Relaxed structures: GaNb on amorphous HfSiO4

The learned potential PET-MAD made the oxide and the electrode by melting and quenching. DFT then relaxed the atoms toward forces of 0.1 eV/Å.

A periodic stack of oxide and electrode (Ga33Hf19Nb33O76Si19), relaxed in r2SCAN:
180
Lattice="10.5 0 0 0 10.5 0 0 0 26.9592" pbc="T T T"
O 4.915 3.611 0.331
O 2.835 8.229 0.332
Si 3.331 3.973 0.379
O 6.88 5.23 0.388
Si 6.058 6.646 0.35
Si 2.527 9.83 0.388
Si 6.531 3.649 0.487
O 2.864 5.526 0.638
O 7.028 7.84 0.793
O 10.228 5.978 1.013
Si 9.98 10.216 1.005
O 6.385 0.063 1.114
O 3.65 0.09 1.275
Si 3.272 6.972 1.328
O 1.143 10.216 1.264
O 4.872 6.764 1.473
O 2.819 3.171 1.722
O 9.262 9 1.736
O 9.709 1.036 1.917
O 7.188 3.116 1.866
Si 5.049 0.216 2.079
O 0.061 3.19 2.449
Hf 7.376 8.95 2.367
O 2.554 7.308 2.721
Hf 0.008 5.163 2.755
O 5.007 1.501 3.02
Hf 8.603 2.443 2.995
O 5.274 9.399 3.049
Hf 0.97 1.284 3.083
Si 2.912 3.677 3.255
O 7.814 0.323 3.517
O 1.914 4.912 3.486
O 4.368 3.996 3.885
O 8.905 4.411 3.882
O 7.253 7.712 3.902
O 2.487 2.308 4.067
O 1.216 10.14 4.114
O 0.141 6.624 4.199
O 4.552 6.871 4.531
O 10.141 1.77 4.562
Hf 2.398 6.809 4.697
O 7.486 2.445 4.818
Hf 4.522 1.871 4.938
Si 7.443 0.789 5.025
Hf 4.865 8.951 5.052
O 5.948 0.363 5.412
Si 7.279 7.336 5.481
O 3.511 0.257 5.579
Hf 4.79 5.092 5.575
Si 10.126 6.943 5.732
Hf 8.449 4.22 5.798
O 6.949 5.711 5.766
O 3.152 8.364 5.821
Hf 1.734 9.824 5.937
O 2.931 5.385 5.958
O 8.759 7.753 5.956
O 8.558 0.389 6.119
O 0.872 7.879 6.144
Si 9.839 1.416 6.177
O 5.13 3.226 6.23
O 6.207 8.223 6.277
O 9.832 5.487 6.376
O 0.613 0.706 6.83
O 9.338 2.791 6.854
Ga 1.958 2.517 9.177
Ga 4.96 6.621 9.341
Ga 0.404 8.897 9.634
Ga 4.639 9.171 9.685
Ga 7.495 5.74 9.84
Ga 8.688 2.041 9.955
Ga 0.307 4.166 10.031
Ga 6.423 0.41 10.078
Ga 1.391 6.694 10.13
Nb 3.32 4.721 10.26
Nb 3.899 1.427 10.559
Ga 6.162 3.051 10.569
Ga 2.552 9.754 10.846
Nb 8.817 9.904 10.896
Nb 0.425 0.934 11.018
Nb 6.703 8.019 11.028
Ga 9.234 7.146 11.506
Nb 8.567 4.128 11.714
Nb 5.561 5.419 11.799
Nb 3.431 7.238 11.823
Ga 2.067 2.951 11.9
Nb 4.941 10.082 12.434
Nb 7.799 1.364 12.511
Nb 0.569 5.337 12.517
Nb 0.929 8.534 12.546
Ga 3.219 4.899 12.95
Nb 4.481 2.428 13.042
Nb 2.186 0.622 13.312
Ga 5.542 7.715 13.342
Ga 10.496 2.641 13.363
Nb 7.893 8.973 13.438
Ga 10.011 0.166 13.613
Ga 6.643 3.739 13.614
Nb 7.638 6.2 13.644
Ga 9.958 7.214 14.198
Ga 3.3 8.621 14.235
Ga 6.101 0.648 14.644
Nb 4.905 5.668 14.818
Nb 1.93 6.354 14.826
Nb 2.423 3.323 14.936
Nb 8.366 2.307 15.043
Nb 10.049 4.62 15.144
Nb 0.911 9.137 15.409
Nb 3.528 0.425 15.692
Nb 5.749 8.637 15.832
Nb 5.136 2.995 15.91
Ga 7.416 4.724 15.889
Nb 8.441 10.161 15.885
Nb 0.49 1.532 16.029
Nb 8.639 7.178 16.488
Ga 3.486 5.051 17.032
Nb 3.273 7.803 16.963
Ga 1.185 3.97 17.239
Ga 0.642 6.53 17.235
Nb 6.188 0.743 17.349
Nb 6.006 6.146 17.541
Ga 8.714 1.695 17.626
Nb 3.295 2.257 17.702
Ga 10.152 9.062 17.813
Ga 1.729 10.375 17.817
Nb 9.153 4.421 17.95
Ga 6.662 3.381 18.068
Ga 7.419 9.013 18.091
Ga 4.018 10.282 18.559
Ga 5.208 8.248 18.894
Ga 8.035 6.695 19.215
Hf 0.477 2.237 19.558
O 9.672 3.794 20.078
O 9.889 0.975 20.544
O 9.165 7.2 20.536
O 2.037 2.327 20.677
O 7.252 4.419 21.175
Si 8.797 4.074 21.462
O 3.944 3.791 21.622
O 7.58 0.511 21.699
Si 9.097 1.01 21.938
Si 9.656 6.885 22.022
Si 2.755 2.824 22.081
O 9.469 5.268 22.325
O 0.725 7.189 22.307
O 8.985 2.674 22.411
O 5.808 2.3 22.513
Hf 5.7 4.237 22.488
Si 6.449 0.887 22.805
O 1.629 3.671 22.91
O 5.335 10.244 22.933
O 9.781 0.172 23.104
O 3.12 1.573 23.099
O 8.808 7.798 23.07
O 6.33 7.362 23.577
O 1.795 9.633 23.561
O 4.546 5.503 23.657
Hf 1.698 7.615 23.931
O 7.118 4.224 23.977
Hf 3.674 10.4 24.024
O 3.754 8.018 24.132
O 7.346 1.217 24.208
Si 4.962 6.896 24.312
Si 7.727 7.808 24.273
Hf 8.387 3.044 24.673
Hf 1.129 3.753 24.771
Hf 0.307 10.465 24.762
O 0.055 2.018 24.867
O 1.27 5.865 24.962
O 7.449 9.205 25.041
O 0.303 8.251 25.26
O 9.73 4.417 25.404
O 8.276 6.797 25.408
O 4.954 0.261 25.565
O 5.288 6.799 25.902
O 2.243 10.45 25.887
Hf 6.795 0.281 25.967
Hf 10.063 6.374 26.04
O 2.573 3.405 26.058
O 7.238 2.609 26.36
O 9.539 10.479 26.45

A periodic stack of oxide and electrode (Ga33Hf19Nb33O76Si19), relaxed in r2SCAN:
180
Lattice="10.5 0 0 0 10.5 0 0 0 26.6479" pbc="T T T"
O 8.165 3.57 0.025
Si 4.835 5.861 0.001
O 6.302 1.464 0.306
Si 1.808 7.545 0.277
O 8.992 8.428 0.274
O 9.56 0.794 0.513
Hf 6.227 3.555 0.514
O 5.079 7.336 0.474
O 4.011 0.295 0.615
O 6.263 9.522 0.906
O 4.417 4.691 1.068
O 1.595 8.914 1.112
Si 5.492 0.397 1.257
Hf 2.179 0.444 1.413
O 9.129 6.242 1.45
O 2.47 6.596 1.451
O 0.508 4.155 1.729
Si 5.707 8.196 1.677
Si 9.409 0.919 2.134
Hf 2.467 4.124 2.065
O 2.532 2.181 2.198
O 6.823 4.359 2.325
Hf 9.227 4.333 2.408
O 6.958 7.553 2.406
O 8.537 10.13 2.54
O 8.879 2.358 2.595
Hf 8.774 8.188 2.605
O 4.475 8.593 2.634
O 0.432 0.641 2.724
O 5.477 0.751 2.799
Hf 2.447 7.925 3.067
O 2.642 9.986 3.324
O 4.5 3.566 3.482
O 0.438 7.975 3.51
Si 5.759 4.604 3.569
O 5.245 6.131 3.749
O 2.006 4.704 3.899
O 9.44 5.218 4.154
Hf 4.721 10.206 4.327
Hf 1.403 0.673 4.582
O 8.699 8.364 4.559
O 3.187 7.321 4.765
O 0.916 2.496 4.937
O 6.38 4.095 4.978
Si 10.241 8.325 5.016
Si 4.79 7.059 5.055
O 3.33 1.003 5.173
O 5.41 8.548 5.156
Si 1.658 3.911 5.287
O 5.83 0.973 5.422
Hf 4.656 2.7 5.414
O 0.445 9.695 5.514
Si 9.787 5.543 5.732
O 10.369 7.062 6
O 3.04 3.634 6.076
O 0.564 4.67 6.211
O 5.23 6.2 6.351
O 8.453 5.273 6.596
Hf 6.571 4.886 6.951
Ga 6.738 1.2 7.128
O 5.773 3.021 7.108
Ga 4.707 10.298 8.681
Ga 1.258 1.2 8.924
Nb 7.541 10.424 9.24
Ga 5.263 6.963 9.253
Ga 3.209 3.162 9.404
Ga 0.896 5.362 9.449
Ga 7.82 7.516 9.535
Nb 0.219 8.875 9.633
Ga 6.5 4.858 9.834
Ga 8.241 2.643 10.005
Nb 5.48 1.831 10.205
Ga 3 8.244 10.17
Nb 3.045 0.525 10.78
Nb 10.061 0.682 10.837
Nb 3.688 5.531 10.911
Nb 5.68 9.137 10.86
Nb 1.078 3.235 11.024
Nb 8.944 5.377 11.116
Nb 1.039 6.825 11.57
Nb 8.975 8.685 11.579
Ga 7.413 0.716 11.847
Nb 6.596 6.667 11.965
Ga 3.699 2.904 12.075
Nb 6.413 3.398 12.14
Ga 1.227 9.564 12.179
Nb 9.315 2.735 12.572
Nb 3.772 7.759 12.824
Nb 4.814 0.685 13.157
Nb 1.648 1.605 13.272
Nb 2.194 4.766 13.38
Ga 4.824 5.262 13.351
Ga 6.708 9.173 13.366
Ga 10.151 5.192 13.536
Nb 9.347 10.349 13.781
Nb 8.675 7.351 13.974
Nb 7.552 4.725 14.099
Nb 1.094 7.726 14.091
Nb 7.369 1.741 14.386
Nb 4.588 3.028 14.778
Ga 6.062 7.023 14.768
Nb 10.268 2.793 15.146
Ga 4.428 9.179 15.222
Ga 0.948 10.482 15.288
Nb 3.468 6.14 15.584
Ga 2.295 3.652 16.047
Ga 9.814 8.608 15.999
Nb 7.138 9.196 16.049
Nb 0.61 5.94 16.085
Nb 3.042 1.048 16.187
Ga 5.67 1.116 16.324
Ga 8.931 0.728 16.425
Ga 7.775 3.458 16.468
Ga 5.757 5.009 16.525
Nb 8.164 6.405 16.622
Nb 2.212 8.427 16.62
Nb 5.262 7.499 17.363
Ga 0.681 2.014 17.608
Ga 9.875 4.299 17.791
Nb 4.387 9.945 17.952
Ga 2.682 6.198 18.088
Ga 1.204 10.193 18.178
Ga 10.485 7.588 18.277
Ga 7.113 0.331 18.403
Ga 8.029 8.385 18.455
Ga 8.653 2.316 18.779
O 4.048 0.283 19.884
O 4.931 2.955 19.911
O 2.225 2.243 20.092
Si 3.783 1.862 20.181
Si 3.079 6.892 20.329
O 3.504 8.436 20.584
O 4.359 6.062 21.028
O 7.562 2.739 21.189
O 1.697 6.686 21.209
Hf 5.747 3.133 21.732
O 3.985 1.731 21.864
Hf 3.808 9.888 21.869
Hf 1.608 2.256 22.005
O 1.435 4.207 22.049
O 10.243 1.904 22.203
O 6.566 5.263 22.306
Si 1.147 5.733 22.378
O 5.643 9.487 22.444
Si 5.042 5.823 22.453
O 8.159 10.296 22.485
O 1.938 0.223 22.559
Hf 8.389 1.744 22.673
O 10.091 6.026 22.694
O 4.403 4.349 22.946
Si 7.09 9.272 23.131
O 7.598 7.749 23.175
O 6.236 1.89 23.284
O 2.809 8.488 23.27
Hf 8.311 5.908 23.455
O 4.694 6.913 23.58
O 2.115 5.985 23.728
O 8.412 3.818 23.922
O 2.115 2.612 24.134
Si 3.169 7.167 24.229
O 3.911 0.19 24.361
Hf 1.952 9.994 24.386
Hf 3.497 4.005 24.718
O 10.489 9.726 24.747
O 6.971 9.848 24.733
Hf 5.563 0.973 24.89
O 8.448 1.53 24.857
Si 8.845 3.066 25.3
O 8.697 6.233 25.351
O 4.899 2.873 25.471
O 10.431 3.106 25.497
O 3.635 5.902 25.532
Si 1.393 2.529 25.634
O 2.618 8.088 25.572
Hf 8.903 10.123 25.744
O 6.126 5.179 25.975
O 1.615 0.986 26.095
O 0.515 6.823 26.326
O 2.319 3.601 26.407
Si 9.416 6.865 26.619

A periodic stack of oxide and electrode (Ga33Hf19Nb33O76Si19), relaxed in r2SCAN:
180
Lattice="10.5 0 0 0 10.5 0 0 0 27.4559" pbc="T T T"
O 9.154 3.445 0.028
O 3.698 9.876 0.036
Si 8.762 8.671 0.31
O 1.773 2.975 0.444
O 5.444 7.685 0.434
O 8.398 10.262 0.55
Hf 7.404 4.074 0.648
O 1.131 0.214 0.926
O 4.194 1.674 1.064
Hf 0.023 4.234 1.144
O 2.527 7.765 1.25
O 7.028 2.065 1.55
O 8.534 7.795 1.646
Si 7.492 0.476 1.667
Hf 4.637 8.857 1.763
Hf 2.074 1.576 1.908
O 5.638 4.324 1.983
O 8.682 4.93 1.984
O 6.083 10.242 1.995
O 0.53 6.107 2.391
O 0.298 2.616 2.476
Si 1.898 7.022 2.585
Hf 5.195 2.466 2.731
O 3.206 10.087 2.718
O 8.486 0.404 3.012
Hf 8.968 6.595 3.145
O 3.222 2.929 3.166
O 3.126 6.121 3.155
O 5.26 7.82 3.337
O 1.382 8.347 3.479
Hf 5.099 5.69 3.557
O 7.097 6.213 3.858
O 1.526 0.757 4.03
Si 2.219 9.696 3.962
Hf 9.994 1.941 4.224
O 8.586 8.383 4.235
O 4.7 1.266 4.342
Si 8.452 9.986 4.398
O 8.259 2.805 4.517
O 5.727 3.73 4.458
O 6.944 10.014 5.003
Hf 2.817 2.446 5.131
O 9.639 5.647 5.051
Hf 6.55 7.9 5.119
O 9.585 0.248 5.227
O 0.783 3.09 5.254
Si 6.976 3.229 5.439
O 2.901 9.298 5.358
O 4.884 6.452 5.482
Hf 5.28 0.444 6.028
O 2.92 4.158 6.13
O 1.825 6.634 6.086
O 7.476 4.471 6.336
Hf 0.908 4.952 6.284
Si 8.543 5.687 6.305
O 6.491 1.985 6.353
Hf 3.533 7.615 6.4
O 5.249 8.881 6.369
O 7.734 7.054 6.485
O 3.546 1.392 6.649
O 9.663 5.36 7.48
Ga 3.635 4.755 7.947
Ga 3.648 1.23 8.646
Ga 1.529 3.135 8.655
Ga 10.016 1.938 8.883
Ga 4.276 9.333 8.979
Ga 6.316 6.298 9.178
Nb 9.281 4.928 9.504
Nb 3.662 6.872 9.656
Ga 6.814 3.943 9.897
Ga 1.603 5.271 9.963
Ga 8.402 7.526 9.991
Ga 5.793 1.647 10.087
Nb 3.692 3.371 10.239
Ga 1.962 9.02 10.235
Nb 9.864 9.817 10.236
Ga 7.129 10.043 10.36
Nb 1.49 1.127 10.574
Nb 8.396 2.094 10.805
Ga 5.162 5.318 11.346
Nb 0.339 7.129 11.289
Nb 0.364 3.455 11.631
Nb 5.92 7.955 11.615
Nb 4.303 10.377 11.755
Nb 7.861 5.643 11.951
Ga 3.098 7.7 12.201
Ga 9.926 0.784 12.42
Nb 8.756 8.697 12.44
Ga 3.155 2.262 12.481
Nb 5.848 2.99 12.582
Nb 2.666 4.966 12.551
Nb 1.246 9.45 13.08
Nb 6.86 0.173 13.174
Ga 10.188 5.666 13.359
Nb 8.963 3.013 13.631
Nb 4.82 6.26 13.82
Nb 1.301 1.443 14.159
Nb 4.313 8.957 14.214
Ga 6.934 4.747 14.283
Nb 7.184 7.542 14.399
Nb 4.405 0.986 14.536
Ga 1.093 4.072 14.715
Nb 2.031 6.796 14.68
Ga 10.004 7.939 14.79
Nb 9.24 0.203 14.901
Nb 4.152 3.574 14.859
Nb 7.165 2.339 15.381
Nb 9.108 5.159 15.894
Nb 1.459 9.593 15.905
Nb 6.565 9.882 16
Nb 10.197 2.37 16.428
Nb 4.844 7.452 16.438
Ga 2.476 1.712 16.604
Nb 6.18 5.059 16.738
Ga 3.452 5.159 16.92
Ga 5.21 1.913 17.066
Ga 7.586 7.412 17.103
Ga 4.018 10.069 17.078
Ga 9.279 9.368 17.233
Ga 10.404 7.136 17.305
Ga 0.986 4.664 17.39
Ga 2.33 7.356 17.587
Ga 8.045 1.006 17.658
Ga 8.139 3.537 17.765
Nb 6.261 9.297 18.706
Ga 6.024 6.608 18.983
Ga 3.868 8.417 19.167
O 0.436 4.602 20.299
O 8.763 6.47 20.487
O 8.434 3.853 20.688
O 7.253 9.498 20.697
O 2.914 3.336 20.841
Si 9.478 5.08 20.9
O 5.228 0.675 21.327
Si 1.665 4.248 21.342
O 5.918 3.484 21.421
O 7.723 1.514 21.52
Hf 7.575 7.674 21.582
Si 6.758 0.227 21.685
Si 7.468 3.097 21.736
Hf 4.387 2.422 21.889
O 2.17 5.691 21.899
O 9.726 5.18 22.478
O 1.022 3.404 22.596
O 5.987 7.104 22.619
O 2.035 8.252 22.684
Si 2.123 6.709 23.15
O 8.885 7.542 23.093
O 6.981 10.071 23.161
O 2.263 1.239 23.275
O 7.782 3.49 23.285
O 3.456 3.468 23.568
O 5.437 1.926 23.718
Si 1.95 2.771 23.737
Si 9.659 6.237 23.678
Hf 2.449 9.813 23.801
O 3.6 6.519 23.898
Si 5.23 6.593 23.948
O 0.756 6.437 24.074
O 5.859 5.038 24.194
O 4.321 9.623 24.167
Hf 5.802 0.212 24.638
Si 7.417 4.401 24.568
O 8.614 5.488 24.758
O 1.442 3.076 25.233
Hf 4.768 3.349 25.169
O 5.706 7.346 25.29
O 1.692 9.486 25.482
O 6.815 3.457 25.791
O 4.02 1.599 25.883
O 3.502 4.323 26.3
Si 1.954 3.919 26.563
O 7.738 8.177 26.603
O 5.994 0.361 26.652
Si 6.449 7.201 26.745
O 0.964 5.097 27.03
O 6.915 5.701 27.1
Si 4.498 0.744 27.189
O 10.28 8.473 27.312
Hf 1.613 9.127 27.417
